Relaxed surfaces of SnScHf2 (Cmcm)

Miller indices refer to the conventional cell with roughly a = 6.3 Å, b = 11.0 Å, c = 5.1 Å. A slab's termination, or an adsorbate's site, needn't be the most stable one. Unless it was free, the lattice is the bulk crystal's, which may come from another functional.

A (221) slab (20 Hf, 10 Sc and 10 Sn atoms), relaxed in r2SCAN:
40
Lattice="6.3473 0 0 -3.021 11.5136 0 0 0 25.0154" pbc="T T F"
Sn 3.445 0.92 7.526
Sc 1.992 6.641 7.471
Hf 0.375 0.759 7.598
Hf -1.138 6.711 7.633
Sc 5.04 3.485 7.897
Sn 3.495 9.262 7.927
Hf 1.771 3.437 8.024
Hf 0.243 9.324 8.006
Hf 0.299 5.379 9.868
Sn 3.446 5.354 9.87
Hf -1.217 11.136 9.907
Sc 2.004 11.122 9.899
Sn 0.185 2.259 10.323
Hf 1.814 7.992 10.313
Hf 3.34 2.276 10.358
Sc -1.387 7.987 10.39
Hf 1.83 4.1 12.262
Sc 5.007 4.109 12.271
Sn 3.429 9.838 12.305
Hf 0.32 9.852 12.273
Sc 1.646 0.967 12.744
Hf 3.311 6.738 12.742
Sn 0.203 6.752 12.711
Hf 4.822 0.976 12.753
Sc -1.328 8.603 14.625
Sn 0.12 2.817 14.693
Hf 3.312 2.801 14.657
Hf 1.818 8.598 14.703
Sc 1.628 5.468 15.117
Hf 4.848 5.454 15.108
Sn 0.186 11.236 15.145
Hf 3.332 11.211 15.147
Hf 4.882 1.64 16.991
Hf 3.388 7.266 17.009
Sc 1.612 1.592 17.118
Sn 0.137 7.328 17.088
Hf -0.07 4.317 17.418
Hf -1.577 9.879 17.383
Sn 3.207 4.157 17.489
Sc 1.639 9.949 17.544

A (331) slab (28 Hf, 14 Sc and 14 Sn atoms), relaxed in r2SCAN:
56
Lattice="6.3473 0 0 -3.021 16.1782 0 0 0 26.1161" pbc="T T F"
Sc -1.276 12.925 7.504
Sn 0.217 15.569 7.624
Hf 1.888 12.963 7.659
Hf 3.232 15.456 7.794
Sn 0.13 7.286 8.341
Hf 3.409 7.122 8.434
Sc 1.722 9.867 8.371
Hf -1.546 9.844 8.501
Sc 1.696 1.528 9.126
Hf 4.942 1.489 9.236
Sn 3.224 4.17 9.181
Hf -0.028 4.314 9.206
Sn 0.13 11.974 10.071
Hf 3.339 12.025 10.058
Hf -1.467 14.648 10.175
Sc 1.62 14.642 10.258
Sc 1.713 6.312 10.862
Hf 4.839 6.307 10.862
Sn 3.213 8.996 10.935
Hf 0.013 9.012 10.975
Hf 1.474 3.272 11.738
Hf 0.031 0.587 11.773
Sn 3.132 0.62 11.785
Sc 4.677 3.251 11.789
Hf -1.483 11.09 12.597
Sc 1.693 11.109 12.609
Hf -0.013 13.767 12.741
Sn 3.228 13.779 12.704
Hf 0.013 5.395 13.375
Sn 3.119 5.383 13.413
Hf 1.483 8.073 13.52
Sc 4.655 8.053 13.507
Sn -0.111 2.365 14.331
Hf 2.99 2.397 14.343
Sc 1.67 15.912 14.327
Hf -1.474 15.89 14.378
Hf -0.013 10.15 15.141
Sn 3.134 10.166 15.181
Sc -1.713 12.85 15.254
Hf 1.508 12.856 15.254
Hf 1.467 4.514 15.941
Sc 4.727 4.521 15.858
Sn -0.13 7.188 16.045
Hf 3.008 7.138 16.058
Hf 4.427 1.496 16.88
Hf 0.028 14.848 16.91
Sn 3.123 14.992 16.935
Sc 1.325 1.456 16.99
Hf 1.546 9.319 17.616
Sc -1.722 9.295 17.745
Hf 2.938 12.04 17.682
Sn -0.13 11.877 17.775
Hf 3.115 3.707 18.323
Sn -0.217 3.594 18.492
Hf 4.459 6.2 18.457
Sc 1.276 6.238 18.613

A (332) slab (32 Hf, 16 Sc and 16 Sn atoms), relaxed in r2SCAN:
64
Lattice="6.3473 0 0 0.3052 18.6924 0 0 0 26.8259" pbc="T T F"
Sc 2.009 16.154 7.543
Hf 5.271 16.247 7.792
Hf 3.411 3.019 8.331
Sn 0.136 3.213 8.276
Sn 3.512 18.684 8.288
Hf 6.318 0.113 8.354
Sc 5.025 8.86 8.941
Sc 1.719 5.696 8.966
Hf 4.8 5.623 9.086
Hf 1.876 8.914 9.098
Sn 6.524 11.407 9.722
Hf 0.372 14.449 9.696
Sn 3.497 14.563 9.696
Hf 3.271 11.403 9.816
Hf 1.772 17.079 10.441
Sc 1.72 1.59 10.465
Hf 4.846 1.612 10.477
Sc 4.983 17.105 10.573
Sn 3.212 4.162 11.214
Sn 0.121 7.287 11.159
Hf 3.323 7.312 11.159
Hf 6.366 4.176 11.258
Hf 4.836 9.839 11.937
Hf 1.89 12.998 11.893
Sc 5.043 12.992 11.9
Sc 1.629 9.827 12.015
Hf 0.018 0.011 12.646
Hf 3.311 15.554 12.718
Sn 6.551 15.561 12.674
Sn 3.424 18.681 12.673
Sc 4.666 2.552 13.449
Sc 1.681 5.74 13.377
Hf 4.851 5.731 13.371
Hf 1.496 2.562 13.455
Hf 3.341 11.431 14.108
Sn 3.229 8.304 14.153
Hf 6.329 8.282 14.18
Sn 6.449 11.424 14.152
Sc 5.024 17.158 14.811
Sc 1.61 13.993 14.926
Hf 4.763 13.987 14.933
Hf 1.817 17.146 14.889
Sn 3.136 4.13 15.612
Hf 6.328 4.117 15.568
Hf 3.024 0.98 15.667
Sn 6.226 1.005 15.667
Hf 1.501 6.68 16.348
Sc 1.669 9.88 16.253
Sc 4.628 6.702 16.36
Hf 4.881 9.906 16.385
Hf 3.382 15.582 17.01
Sn 3.155 12.422 17.13
Hf 6.28 12.536 17.13
Sn 6.476 15.578 17.104
Hf 1.548 2.669 17.74
Hf 4.777 18.071 17.728
Sc 4.628 2.596 17.86
Sc 1.628 18.125 17.885
Sn 6.212 5.08 18.55
Hf 2.936 5.274 18.495
Hf 6.377 8.18 18.472
Sn 3.14 8.301 18.538
Hf 1.381 10.738 19.034
Sc 4.644 10.831 19.283

A (111) slab (12 Hf, 6 Sc and 6 Sn atoms), relaxed in r2SCAN with the first 8 atoms held:
24
Lattice="6.3473 0 0 -3.021 7.4201 0 0 0 24.851" pbc="T T F"
Hf -1.522 5.872 11.203
Sc 1.641 5.864 11.211
Hf 4.848 1.548 11.78
Sc 1.685 1.556 11.772
Sn 3.215 3.92 13.038
Hf -0.007 3.896 13.061
Sn 0.112 6.982 13.648
Hf 3.333 7.005 13.626
Sc 1.607 2.405 7.576
Hf 4.877 2.214 7.676
Sc -1.321 5.416 7.995
Hf 1.818 5.557 8.116
Hf -0.007 0.364 9.37
Sn 3.173 0.416 9.35
Hf 3.345 3.553 9.859
Sn 0.112 3.52 9.95
Sc 4.654 1.923 14.887
Hf 1.517 1.959 14.891
Hf -1.507 5.048 15.538
Sc 1.659 5.088 15.547
Sn 3.235 7.391 16.73
Hf 2.958 0.079 16.754
Hf 0.032 2.943 17.214
Sn 3.175 3.041 17.295

A (111) slab (12 Hf, 6 Sc and 6 Sn atoms), relaxed in r2SCAN:
24
Lattice="6.3473 0 0 -3.021 7.4201 0 0 0 25.5476" pbc="T T F"
Sc -1.305 5.503 7.548
Hf 1.932 5.548 7.788
Sn 3.215 0.423 8.775
Hf -0.02 0.473 8.85
Hf 3.396 3.417 9.322
Sn 0.178 3.54 9.359
Hf -1.55 5.834 10.578
Sc 1.655 5.844 10.711
Sc 1.724 1.561 11.206
Hf 4.91 1.585 11.203
Hf -0.017 3.907 12.512
Sn 3.23 3.921 12.466
Hf 3.343 6.995 13.035
Sn 0.097 6.981 13.082
Hf 1.437 1.897 14.344
Sc 4.623 1.92 14.341
Sc 1.672 5.058 14.837
Hf -1.471 5.068 14.97
Hf 2.951 0.065 16.226
Sn 3.148 7.362 16.189
Hf 0.02 3.008 16.697
Sn 3.133 3.059 16.772
Hf 1.395 5.354 17.759
Sc -1.716 5.399 18

A (113) slab (28 Hf, 14 Sc and 14 Sn atoms), relaxed in r2SCAN:
56
Lattice="6.3473 0 0 -2.7158 16.9956 0 0 0 26.0703" pbc="T T F"
Sn 3.419 7.403 7.587
Hf 0.421 7.389 7.65
Sc 1.94 14.167 8.145
Sc 5.024 4.922 8.283
Hf -1.135 13.981 8.265
Hf 1.791 4.891 8.478
Sn 3.498 11.64 8.842
Hf 0.313 11.66 8.879
Sn 0.12 2.299 9.059
Hf 3.294 2.37 9.169
Sc -1.351 9.026 9.623
Hf 1.79 9.037 9.649
Sc -0.992 16.74 9.75
Hf 2.121 16.786 9.901
Hf 3.284 6.417 10.529
Sn 0.164 6.477 10.523
Hf 3.644 14.236 10.732
Sn 0.46 14.146 10.77
Hf 4.838 3.856 11.289
Sc 1.637 3.861 11.368
Hf -1.153 11.605 11.485
Sc 2.002 11.581 11.546
Hf 0.022 1.243 12.019
Sn 3.231 1.334 12.067
Hf 0.317 9.011 12.357
Sn 3.443 8.983 12.358
Hf -1.155 15.741 12.855
Sc 1.975 15.736 12.906
Hf 1.766 6.413 13.215
Sc 4.983 6.418 13.164
Hf 0.294 13.143 13.713
Sn 3.515 13.171 13.712
Sn 0.095 3.824 14.004
Hf 3.304 3.915 14.051
Sc -1.392 10.573 14.524
Hf 1.764 10.549 14.585
Sc 1.689 1.298 14.703
Hf 4.835 1.302 14.781
Hf 3.314 7.918 15.338
Sn 0.15 8.008 15.3
Sn 0.446 15.677 15.547
Hf 3.673 15.737 15.542
Hf 4.836 5.368 16.169
Sc 1.603 5.414 16.32
Hf -1.179 13.117 16.421
Sc 1.962 13.128 16.448
Hf 0.033 2.788 16.901
Sn 3.206 2.86 17.011
Hf 0.297 10.494 17.191
Sn 3.459 10.515 17.228
Hf 1.535 0.267 17.593
Sc 4.65 0.237 17.787
Hf 1.746 8.173 17.805
Sc 5.018 7.987 17.925
Hf 0.19 14.765 18.42
Sn 3.539 14.751 18.483

A (112) slab (20 Hf, 10 Sc and 10 Sn atoms), relaxed in r2SCAN:
40
Lattice="6.3473 0 0 0.3052 11.947 0 0 0 25.7081" pbc="T T F"
Sc 1.633 3.481 7.616
Hf 4.899 3.324 7.77
Hf 0.384 8.699 7.944
Sn 3.4 8.672 7.91
Sn 3.186 1.082 8.62
Hf 6.349 1.104 8.666
Sc 5.04 6.275 8.886
Hf 1.784 6.305 9.043
Sc 4.993 10.54 9.723
Hf 1.789 10.564 9.751
Sn 0.141 3.821 10.23
Hf 3.329 3.899 10.184
Hf 3.302 8.042 10.929
Sn 6.527 8.133 10.923
Sc 1.699 1.384 11.317
Hf 4.872 1.396 11.252
Hf 4.87 5.674 12.103
Sc 1.65 5.67 12.154
Hf 0.317 10.906 12.436
Sn 3.448 10.854 12.436
Hf 6.335 3.203 13.272
Sn 3.205 3.255 13.272
Hf 1.782 8.435 13.605
Sc 5.002 8.439 13.554
Sc 4.648 0.779 14.391
Hf 1.476 0.766 14.456
Sn 6.473 5.976 14.785
Hf 3.35 6.068 14.779
Hf 3.324 10.21 15.524
Sn 6.512 10.288 15.478
Hf 4.864 3.546 15.957
Sc 1.659 3.569 15.985
Hf 4.868 7.805 16.666
Sc 1.613 7.835 16.822
Hf 6.345 1.059 17.042
Sn 3.161 1.081 17.088
Sn 3.252 5.437 17.798
Hf 6.268 5.411 17.764
Hf 1.754 10.785 17.938
Sc 5.02 10.629 18.092

A (113) slab (28 Hf, 14 Sc and 14 Sn atoms), relaxed in r2SCAN:
56
Lattice="6.3473 0 0 -2.7158 16.9956 0 0 0 26.569" pbc="T T F"
Sc 1.616 3.812 7.644
Hf 4.887 3.623 7.796
Sn 3.165 1.28 8.33
Hf 0.005 1.314 8.421
Hf 0.386 8.946 8.619
Sn 3.403 8.914 8.576
Sc 1.921 15.69 9.07
Sc 5.041 6.418 9.246
Hf -1.206 15.777 9.241
Hf 1.787 6.43 9.399
Sn 3.493 13.205 9.839
Hf 0.274 13.212 9.921
Hf 3.315 3.904 10.237
Sn 0.128 3.823 10.292
Sc -1.355 10.564 10.595
Hf 1.789 10.573 10.635
Hf 4.844 1.283 10.988
Sc 1.694 1.297 11.074
Hf 3.297 7.911 11.491
Sn 0.178 8.003 11.497
Sn 0.436 15.682 11.824
Hf 3.645 15.709 11.777
Sc 1.649 5.4 12.417
Hf 4.863 5.414 12.372
Hf -1.17 13.108 12.501
Sc 1.987 13.103 12.558
Hf -0.01 2.82 13.228
Sn 3.213 2.869 13.238
Hf 0.316 10.537 13.341
Sn 3.44 10.488 13.331
Sc 4.665 0.254 14.011
Hf 1.475 0.249 14.068
Hf 1.79 7.943 14.197
Sc 5.003 7.957 14.152
Sn 3.5 14.671 14.745
Hf 0.291 14.643 14.792
Sn 0.127 5.354 15.072
Hf 3.356 5.446 15.078
Sc -1.388 12.061 15.495
Hf 1.808 12.074 15.581
Hf 4.864 2.785 15.934
Sc 1.66 2.794 15.974
Sn 0.177 9.535 16.277
Hf 3.338 9.453 16.332
Hf 0.032 0.145 16.648
Sn 3.16 0.152 16.73
Hf 4.865 6.927 17.17
Sc 1.611 6.939 17.323
Hf -1.205 14.576 17.328
Sc 2.016 14.663 17.499
Hf -0.081 4.411 17.95
Sn 3.249 4.444 17.993
Hf 0.301 12.043 18.148
Sn 3.487 12.077 18.239
Hf 1.765 9.735 18.773
Sc -1.311 9.545 18.925
